Relaxed point defects in Co3Ni (P63/mmc)

Each is one defect in a periodic cell, named by the atoms that it adds and removes. Nearby atoms may have rearranged, and its site needn't be the most stable one. Unless it was free, the lattice is the bulk crystal's, which may come from another functional.

One Co vacancy (Co47Ni16, net moment 95.6 μB), relaxed in r2SCAN:
63
Lattice="-2.4742 4.2854 7.9987 2.4742 -4.2854 7.9987 9.8966 0 0" pbc="T T T"
Co 1.227 -0.706 3
Co 3.722 -0.707 2.997
Co 6.177 -0.713 2.999
Co 8.667 -0.711 3.003
Co 0.001 1.418 2.993
Co 4.946 1.418 2.989
Ni 7.42 1.427 3.005
Ni 2.475 1.462 2.967
Ni 2.479 -1.422 5.011
Co 4.946 -1.41 4.987
Ni 7.417 -1.423 5.017
Co 9.897 -1.418 4.998
Co 1.232 0.714 4.989
Co 3.715 0.711 4.994
Co 6.172 0.704 5.01
Co 8.673 0.709 5.004
Co 2.475 -2.868 7.006
Co 7.42 -2.868 7.01
Ni 9.895 -2.859 6.993
Ni 4.949 -2.823 7.031
Co 1.222 -0.707 7
Co 3.733 -0.72 7.018
Co 6.163 -0.723 7.021
Co 8.674 -0.709 7.003
Co 0 1.419 6.994
Ni 2.477 1.424 7.005
Co 4.948 1.411 6.988
Ni 7.42 1.424 7.005
Co -1.248 3.579 6.999
Co 1.248 3.578 7.002
Co 3.703 3.573 6.999
Co 6.193 3.574 6.996
Co 3.717 -3.572 8.999
Co 6.18 -3.569 8.999
Co 8.652 -3.588 8.999
Co 11.142 -3.59 8.999
Ni 2.5 -1.43 8.999
Ni 7.399 -1.429 8.999
Co 9.9 -1.42 8.999
Co 1.222 0.711 8.999
Co 3.731 0.679 8.999
Co 6.165 0.68 8.999
Co 8.676 0.712 8.999
Ni 4.948 2.841 8.999
Ni 0 2.856 8.999
Co 2.478 2.872 8.999
Co 7.419 2.871 8.999
Co 1.222 -0.707 10.997
Co 3.733 -0.72 10.979
Co 6.163 -0.723 10.976
Co 8.674 -0.709 10.994
Co 0 1.419 11.003
Ni 2.477 1.424 10.992
Co 4.948 1.411 11.01
Ni 7.42 1.424 10.992
Ni 2.479 -1.422 12.987
Co 4.946 -1.41 13.01
Ni 7.417 -1.423 12.98
Co 9.897 -1.418 12.999
Co 1.232 0.714 13.008
Co 3.715 0.711 13.003
Co 6.172 0.704 12.987
Co 8.673 0.709 12.993

One Ni vacancy (Co48Ni15, net moment 96.6 μB), relaxed in r2SCAN:
63
Lattice="-2.4742 4.2854 7.9987 2.4742 -4.2854 7.9987 9.8966 0 0" pbc="T T T"
Co 1.228 -0.708 2.998
Co 3.723 -0.708 3
Co 6.172 -0.708 3.002
Co 8.672 -0.708 3.001
Co 0.001 1.439 2.977
Ni 2.474 1.429 3.002
Co 4.947 1.414 3.002
Ni 7.423 1.429 2.999
Ni 2.473 -1.429 4.994
Co 4.944 -1.412 5.007
Ni 7.423 -1.428 4.999
Co 9.9 -1.414 5.004
Co 1.221 0.705 4.999
Co 3.723 0.703 5.007
Co 6.174 0.708 5.002
Co 8.673 0.71 4.995
Ni 4.948 -2.857 6.996
Co 7.421 -2.871 6.996
Ni 9.897 -2.857 6.999
Co 2.475 -2.846 7.022
Co 1.247 -0.719 7.022
Co 3.701 -0.72 7.024
Co 6.175 -0.709 7
Co 8.671 -0.707 6.998
Co 0.001 1.417 7
Ni 2.474 1.428 6.996
Co 4.948 1.417 7
Ni 7.423 1.429 6.999
Co -1.246 3.577 7
Co 1.249 3.578 6.998
Co 3.698 3.577 6.996
Co 6.198 3.577 6.998
Co 6.196 -3.578 8.999
Co 8.648 -3.578 8.999
Co 3.689 -3.549 8.999
Co 11.157 -3.548 8.999
Co 4.918 -1.42 8.999
Ni 7.424 -1.43 8.999
Co 9.928 -1.42 8.999
Co 1.245 0.683 8.999
Co 3.704 0.684 8.999
Co 6.175 0.708 8.999
Co 8.67 0.708 8.999
Ni 0.001 2.857 8.999
Co 2.474 2.87 8.999
Ni 4.948 2.859 8.999
Co 7.423 2.869 8.999
Co 1.247 -0.719 10.976
Co 3.701 -0.72 10.973
Co 6.175 -0.709 10.997
Co 8.671 -0.707 11
Co 0.001 1.417 10.997
Ni 2.474 1.428 11.001
Co 4.948 1.417 10.997
Ni 7.423 1.429 10.998
Ni 2.473 -1.429 13.003
Co 4.944 -1.412 12.99
Ni 7.423 -1.428 12.998
Co 9.9 -1.414 12.993
Co 1.221 0.705 12.998
Co 3.723 0.703 12.99
Co 6.174 0.708 12.995
Co 8.673 0.71 13.003
